Relaxed structures: Fd-3m Ge(100) on R3m MoS2(0001)

5 cells of Ge(100) on 9 of MoS2(0001), with [001] along [10-10]; the film is strained by +1.1% and −2.7% in the plane and +0.9% along its normal. The learned potential PET-MAD placed the film on the substrate, for up to three pairs of terminations. DFT then relaxed up to 6 Å on each side of the interface, with the rest of the substrate held and the rest of the film rigid, and the same atoms of each slab alone.

The interface (Ge80H10Mo36S72), relaxed in r2SCAN+rVV10:
198
Lattice="0 5.5037 0 -14.299 -2.7519 0 0 0 60.48" pbc="T T F"
S -12.712 -1.825 7.157
S -9.535 -1.825 7.157
S -11.123 0.926 7.157
S -7.946 0.926 7.157
S -4.768 0.926 7.157
S -1.591 0.926 7.157
S -6.357 3.678 7.157
S -3.18 3.678 7.157
S -0.002 3.678 7.157
Mo -12.713 0.009 8.711
Mo -9.535 0.008 8.711
Mo -6.358 0.008 8.711
Mo -3.18 0.009 8.711
Mo -0.003 0.009 8.711
Mo -11.124 2.76 8.711
Mo -7.946 2.76 8.711
Mo -4.769 2.76 8.711
Mo -1.591 2.76 8.711
S -12.712 -1.824 10.265
S -9.535 -1.824 10.265
S -11.123 0.928 10.265
S -7.946 0.927 10.265
S -4.768 0.927 10.265
S -1.591 0.928 10.265
S -6.357 3.679 10.265
S -3.179 3.679 10.265
S -0.002 3.679 10.265
S -12.71 0 13.3
S -9.533 0 13.3
S -6.355 0 13.3
S -3.178 0 13.3
S 0 0 13.3
S -11.121 2.752 13.3
S -7.944 2.752 13.3
S -4.766 2.752 13.3
S -1.589 2.752 13.3
Mo -11.121 -0.917 14.855
Mo -7.944 -0.917 14.855
Mo -4.766 -0.917 14.855
Mo -12.71 1.835 14.855
Mo -9.533 1.835 14.855
Mo -6.355 1.835 14.855
Mo -3.178 1.835 14.855
Mo 0 1.835 14.855
Mo -1.589 4.586 14.855
S -12.71 0 16.41
S -9.533 0 16.41
S -6.355 0 16.41
S -3.178 0 16.41
S 0 0 16.41
S -11.121 2.752 16.41
S -7.944 2.752 16.41
S -4.766 2.752 16.41
S -1.589 2.752 16.41
S -11.121 -0.917 19.503
S -7.944 -0.917 19.503
S -4.766 -0.917 19.503
S -12.71 1.835 19.503
S -9.533 1.835 19.503
S -6.355 1.835 19.503
S -3.178 1.835 19.503
S 0 1.835 19.503
S -1.589 4.586 19.503
Mo -12.71 -1.835 21.057
Mo -9.533 -1.835 21.057
Mo -11.121 0.917 21.057
Mo -7.944 0.917 21.057
Mo -4.766 0.917 21.057
Mo -1.589 0.917 21.057
Mo -6.355 3.669 21.057
Mo -3.178 3.669 21.057
Mo 0 3.669 21.057
S -11.121 -0.917 22.612
S -7.944 -0.917 22.612
S -4.766 -0.917 22.612
S -12.71 1.835 22.612
S -9.533 1.835 22.612
S -6.355 1.835 22.612
S -3.178 1.835 22.612
S 0 1.835 22.612
S -1.589 4.586 22.612
S -12.75 -1.879 25.604
S -11.142 0.895 25.595
S -1.631 0.886 25.635
S -9.55 3.651 25.629
S -0.05 3.652 25.599
S -7.954 0.904 25.666
S -4.807 0.9 25.686
S -6.386 3.675 25.698
S -3.234 3.651 25.65
Mo -12.752 -0.028 27.116
Mo -9.572 -0.013 27.183
Mo -3.198 -0.022 27.216
Mo -11.152 2.724 27.164
Mo -7.993 2.74 27.219
Mo -4.798 2.73 27.223
Mo -1.618 2.735 27.174
Mo -0.031 5.465 27.182
Mo -6.391 0.003 27.259
S -12.724 -1.843 28.727
S -11.174 0.894 28.706
S -1.591 0.896 28.741
S -9.598 3.647 28.749
S -0.029 3.634 28.728
S -8.024 0.915 28.783
S -4.746 0.914 28.814
S -3.176 3.646 28.761
S -6.425 3.665 28.816
Ge -1.811 4.383 31.01
Ge -7.522 -1.077 31.083
Ge -10.273 1.616 31.087
Ge -12.207 -2.167 31.309
Ge -3.708 0.628 31.374
Ge -11.346 -0.155 32.434
Ge -14.264 2.546 32.428
Ge -5.669 -0.286 32.485
Ge -8.457 2.617 32.465
Ge -2.774 2.617 32.453
Ge -9.909 -1.519 33.904
Ge -12.854 1.139 33.88
Ge -7.063 1.187 33.885
Ge -1.308 1.24 33.883
Ge -4.244 3.87 33.948
Ge -8.502 -0.155 35.341
Ge -2.783 -0.172 35.29
Ge -11.384 2.565 35.284
Ge -14.241 -0.17 35.372
Ge -5.685 2.545 35.364
Ge -12.807 -1.551 36.753
Ge -9.947 1.2 36.753
Ge -4.227 1.2 36.753
Ge -7.087 3.952 36.753
Ge -1.367 3.952 36.753
Ge -11.377 -0.176 38.18
Ge -5.657 -0.176 38.18
Ge -14.237 2.576 38.18
Ge -8.517 2.576 38.18
Ge -2.797 2.576 38.18
Ge -9.947 -1.552 39.608
Ge -12.807 1.2 39.608
Ge -7.087 1.2 39.608
Ge -1.367 1.2 39.608
Ge -4.227 3.952 39.608
Ge -14.237 -0.176 41.035
Ge -8.517 -0.176 41.035
Ge -2.797 -0.176 41.035
Ge -11.377 2.576 41.035
Ge -5.657 2.576 41.035
Ge -12.807 -1.551 42.463
Ge -9.947 1.2 42.463
Ge -4.227 1.2 42.463
Ge -7.087 3.952 42.463
Ge -1.367 3.952 42.463
Ge -11.377 -0.176 43.89
Ge -5.657 -0.176 43.89
Ge -14.237 2.576 43.89
Ge -8.517 2.576 43.89
Ge -2.797 2.576 43.89
Ge -9.947 -1.552 45.318
Ge -12.807 1.2 45.318
Ge -7.087 1.2 45.318
Ge -1.367 1.2 45.318
Ge -4.227 3.952 45.318
Ge -14.237 -0.176 46.746
Ge -8.517 -0.176 46.746
Ge -2.797 -0.176 46.746
Ge -11.377 2.576 46.746
Ge -5.657 2.576 46.746
Ge -12.802 -1.549 48.174
Ge -9.943 1.203 48.174
Ge -4.223 1.203 48.174
Ge -7.083 3.955 48.174
Ge -1.363 3.955 48.174
Ge -11.372 -0.172 49.604
Ge -5.652 -0.172 49.604
Ge -14.231 2.58 49.604
Ge -8.512 2.58 49.604
Ge -2.792 2.58 49.604
Ge -9.941 -1.546 51.023
Ge -12.8 1.205 51.023
Ge -7.081 1.205 51.023
Ge -1.361 1.205 51.023
Ge -4.221 3.957 51.023
Ge -14.234 -0.164 52.411
Ge -8.515 -0.164 52.411
Ge -2.795 -0.164 52.411
Ge -11.374 2.588 52.411
Ge -5.655 2.588 52.411
H -12.161 -2.02 53.349
H -9.301 0.732 53.349
H -3.582 0.732 53.349
H -6.441 3.483 53.349
H -0.722 3.483 53.349
H -13.463 -1.059 53.363
H -7.743 -1.059 53.363
H -10.603 1.693 53.363
H -4.883 1.693 53.363
H -2.024 4.445 53.363

The strained slab of Fd-3m Ge(100) alone (Ge80H10), relaxed in r2SCAN+rVV10:
90
Lattice="0 5.5037 0 -14.299 -2.7519 0 0 0 35.84" pbc="T T F"
Ge -10.404 1.49 6.701
Ge -1.866 4.241 6.658
Ge -7.765 -1.04 6.982
Ge -12.193 -2.332 7.466
Ge -3.611 0.424 7.465
Ge -8.657 2.544 8.249
Ge -0.113 5.194 8.239
Ge -5.765 -0.397 8.28
Ge -11.397 -0.172 8.32
Ge -2.801 2.573 8.314
Ge -12.913 1.109 9.744
Ge -7.16 1.171 9.666
Ge -9.961 -1.539 9.798
Ge -1.335 1.194 9.757
Ge -4.287 3.82 9.806
Ge -14.296 -0.203 11.246
Ge -8.535 -0.178 11.2
Ge -2.836 -0.207 11.156
Ge -11.443 2.531 11.155
Ge -5.762 2.497 11.201
Ge -12.872 -1.595 12.618
Ge -10.012 1.157 12.618
Ge -4.292 1.157 12.618
Ge -7.152 3.909 12.618
Ge -1.432 3.909 12.618
Ge -11.442 -0.219 14.045
Ge -5.722 -0.219 14.045
Ge -8.582 2.533 14.045
Ge -2.862 2.533 14.045
Ge -0.003 5.285 14.045
Ge -10.012 -1.595 15.473
Ge -12.872 1.157 15.473
Ge -7.152 1.157 15.473
Ge -1.432 1.157 15.473
Ge -4.292 3.909 15.473
Ge -8.582 -0.219 16.901
Ge -2.862 -0.219 16.901
Ge -11.442 2.533 16.901
Ge -5.722 2.533 16.901
Ge -0.003 2.533 16.901
Ge -12.872 -1.595 18.328
Ge -10.012 1.157 18.328
Ge -4.292 1.157 18.328
Ge -7.152 3.909 18.328
Ge -1.432 3.909 18.328
Ge -11.442 -0.219 19.756
Ge -5.722 -0.219 19.756
Ge -8.582 2.533 19.756
Ge -2.862 2.533 19.756
Ge -0.003 5.285 19.756
Ge -10.012 -1.595 21.183
Ge -12.872 1.157 21.183
Ge -7.152 1.157 21.183
Ge -1.432 1.157 21.183
Ge -4.292 3.909 21.183
Ge -8.582 -0.219 22.611
Ge -2.862 -0.219 22.611
Ge -11.442 2.533 22.611
Ge -5.722 2.533 22.611
Ge -0.003 2.533 22.611
Ge -12.867 -1.592 24.039
Ge -10.008 1.16 24.039
Ge -4.288 1.16 24.039
Ge -7.148 3.912 24.039
Ge -1.428 3.912 24.039
Ge -11.437 -0.215 25.469
Ge -5.717 -0.215 25.469
Ge -14.297 2.537 25.469
Ge -8.577 2.537 25.469
Ge -2.857 2.537 25.469
Ge -10.006 -1.59 26.888
Ge -12.866 1.162 26.888
Ge -7.146 1.162 26.888
Ge -1.426 1.162 26.888
Ge -4.286 3.914 26.888
Ge -8.58 -0.207 28.276
Ge -2.86 -0.207 28.276
Ge -11.44 2.545 28.276
Ge -5.72 2.545 28.276
Ge 0 2.545 28.276
H -12.226 -2.063 29.214
H -13.528 -1.102 29.228
H -7.808 -1.102 29.228
H -9.366 0.689 29.214
H -3.647 0.689 29.214
H -10.668 1.65 29.228
H -4.949 1.65 29.228
H -6.506 3.44 29.214
H -0.787 3.44 29.214
H -2.089 4.402 29.228
